Relaxed surfaces of Ca2Al2O5 (Ima2)

Miller indices refer to the conventional cell with roughly a = 14.5 Å, b = 5.5 Å, c = 5.3 Å. A slab's termination, or an adsorbate's site, needn't be the most stable one. Unless it was free, the lattice is the bulk crystal's, which may come from another functional.

A (010) slab (24 Al, 24 Ca and 60 O atoms), relaxed in r2SCAN+rVV10 with the first 40 atoms held:
108
Lattice="5.2126 0 0 0 14.3504 0 0 0 31.1613" pbc="T T F"
O 1.271 7.326 12.899
O 3.877 7.326 12.873
O 1.271 14.2 12.899
O 3.877 14.2 12.873
O 1.976 10.763 13.502
Al 0.218 10.763 13.835
O 5.097 2.024 13.93
O 5.097 5.151 13.93
Ca 2.603 1.54 14.104
Ca 2.603 5.635 14.104
Al 5.175 0 14.233
Al 5.175 7.175 14.233
Ca 2.603 8.715 14.363
Ca 2.603 12.81 14.363
O 5.097 9.2 14.537
O 5.097 12.326 14.537
Al 0.218 3.588 14.632
O 1.976 3.588 14.965
O 1.271 0.151 15.568
O 3.877 0.151 15.594
O 1.271 7.025 15.568
O 3.877 7.025 15.594
O 4.582 3.588 16.196
Al 2.825 3.588 16.529
O 2.491 9.2 16.624
O 2.491 12.326 16.624
Ca 5.209 8.715 16.798
Ca 5.209 12.81 16.798
Al 2.568 0 16.928
Al 2.568 7.175 16.928
Ca 5.209 1.54 17.058
Ca 5.209 5.635 17.058
O 2.491 2.024 17.232
O 2.491 5.151 17.232
Al 2.825 10.763 17.327
O 4.582 10.763 17.659
O 1.271 7.326 18.288
O 3.877 7.326 18.262
O 1.271 14.2 18.288
O 3.877 14.2 18.262
O 1.449 7.228 7.777
O 1.449 14.297 7.777
O 1.975 10.763 8.15
O 4.978 2.005 8.518
O 4.978 5.17 8.518
Ca 2.63 1.566 8.626
Ca 2.63 5.61 8.626
Al 0.338 10.763 8.56
Al 0.165 0.208 8.94
Al 0.165 6.967 8.94
Ca 2.624 8.805 8.871
Ca 2.624 12.721 8.871
O 4.956 9.22 9.043
O 4.956 12.305 9.043
Al 0.15 3.588 9.171
O 1.926 3.588 9.518
O 3.856 0.148 10.057
O 3.856 7.027 10.057
O 1.239 0.24 10.342
O 1.239 6.935 10.342
O 4.569 3.588 10.765
Al 2.812 3.588 11.096
O 2.477 9.19 11.216
O 2.477 12.335 11.216
Ca 5.187 8.709 11.367
Ca 5.187 12.817 11.367
Al 2.564 7.178 11.54
Al 2.564 14.348 11.54
Ca 5.181 1.582 11.708
Ca 5.181 5.593 11.708
O 2.534 2.041 11.849
O 2.534 5.135 11.849
Al 2.812 10.763 11.92
O 4.578 10.763 12.259
O 1.972 10.763 18.902
Al 0.206 10.763 19.241
O 5.141 2.041 19.312
O 5.141 5.135 19.312
Ca 2.575 1.582 19.453
Ca 2.575 5.593 19.453
Al 5.171 7.178 19.621
Al 5.171 14.348 19.621
Ca 2.58 8.709 19.795
Ca 2.58 12.817 19.795
O 5.083 9.19 19.945
O 5.083 12.335 19.945
Al 0.206 3.588 20.065
O 1.962 3.588 20.396
O 3.845 0.24 20.82
O 3.845 6.935 20.82
O 1.25 0.148 21.104
O 1.25 7.027 21.104
O 4.533 3.588 21.644
Al 2.756 3.588 21.99
O 2.35 9.22 22.118
O 2.35 12.305 22.118
Al 2.772 0.208 22.221
Al 2.772 6.967 22.221
Ca 0.018 8.805 22.29
Ca 0.018 12.721 22.29
Ca 0.024 1.566 22.535
Ca 0.024 5.61 22.535
O 2.372 2.005 22.643
O 2.372 5.17 22.643
Al 2.944 10.763 22.601
O 4.582 10.763 23.011
O 4.055 7.228 23.384
O 4.055 14.297 23.384

A (010) slab (24 Al, 24 Ca and 60 O atoms), relaxed in r2SCAN+rVV10 with the first 40 atoms held:
108
Lattice="5.2126 0 0 0 14.3504 0 0 0 31.2131" pbc="T T F"
O 1.271 0.151 12.899
O 3.877 0.151 12.925
O 1.271 7.025 12.899
O 3.877 7.025 12.925
O 4.582 3.588 13.528
Al 2.825 3.588 13.861
O 2.491 9.2 13.955
O 2.491 12.326 13.955
Ca 5.209 8.715 14.13
Ca 5.209 12.81 14.13
Al 2.568 0 14.259
Al 2.568 7.175 14.259
Ca 5.209 1.54 14.389
Ca 5.209 5.635 14.389
O 2.491 2.024 14.563
O 2.491 5.151 14.563
Al 2.825 10.763 14.658
O 4.582 10.763 14.991
O 1.271 7.326 15.619
O 3.877 7.326 15.594
O 1.271 14.2 15.619
O 3.877 14.2 15.594
O 1.976 10.763 16.222
O 5.097 2.024 16.65
O 5.097 5.151 16.65
Al 0.218 10.763 16.555
Ca 2.603 1.54 16.824
Ca 2.603 5.635 16.824
Al 5.175 0 16.954
Al 5.175 7.175 16.954
Ca 2.603 8.715 17.083
Ca 2.603 12.81 17.083
O 5.097 9.2 17.258
O 5.097 12.326 17.258
Al 0.218 3.588 17.352
O 1.976 3.588 17.685
O 1.271 0.151 18.288
O 3.877 0.151 18.314
O 1.271 7.025 18.288
O 3.877 7.025 18.314
O 1.171 0.065 7.76
O 1.171 7.111 7.76
O 4.614 3.588 8.116
Ca 5.175 8.707 8.601
O 2.69 9.175 8.593
O 2.69 12.351 8.593
Ca 5.175 12.819 8.601
Al 3.018 3.588 8.661
Ca 0.149 1.666 8.903
Ca 0.149 5.509 8.903
Al 2.394 7.384 8.979
Al 2.394 14.141 8.979
O 2.425 2.081 9.192
O 2.425 5.094 9.192
Al 2.92 10.763 9.26
O 4.709 10.763 9.522
O 3.927 7.261 10.003
O 3.927 14.265 10.003
O 1.305 7.432 10.379
O 1.305 14.093 10.379
O 2.019 10.763 10.815
Al 0.247 10.763 11.129
O 5.111 2.012 11.261
O 5.111 5.163 11.261
Ca 2.61 1.541 11.419
Ca 2.61 5.634 11.419
Al 5.182 0.018 11.558
Al 5.182 7.157 11.558
Ca 2.638 8.752 11.734
Ca 2.638 12.773 11.734
O 5.042 9.226 11.866
O 5.042 12.3 11.866
Al 0.223 3.588 11.958
O 1.982 3.588 12.293
O 4.589 3.588 18.92
Al 2.83 3.588 19.255
O 2.436 9.226 19.348
O 2.436 12.3 19.348
Ca 0.032 8.752 19.479
Ca 0.032 12.773 19.479
Al 2.576 0.018 19.655
Al 2.576 7.157 19.655
Ca 0.004 1.541 19.795
Ca 0.004 5.634 19.795
O 2.505 2.012 19.952
O 2.505 5.163 19.952
Al 2.853 10.763 20.084
O 4.625 10.763 20.398
O 3.911 7.432 20.835
O 3.911 14.093 20.835
O 1.321 7.261 21.21
O 1.321 14.265 21.21
O 2.103 10.763 21.691
O 5.032 2.081 22.021
O 5.032 5.094 22.021
Al 0.314 10.763 21.953
Al 5.001 7.384 22.234
Al 5.001 14.141 22.234
Ca 2.755 1.666 22.31
Ca 2.755 5.509 22.31
Al 0.412 3.588 22.552
Ca 2.568 8.707 22.612
O 0.084 9.175 22.62
O 0.084 12.351 22.62
Ca 2.568 12.819 22.612
O 2.008 3.588 23.097
O 3.778 0.065 23.453
O 3.778 7.111 23.453
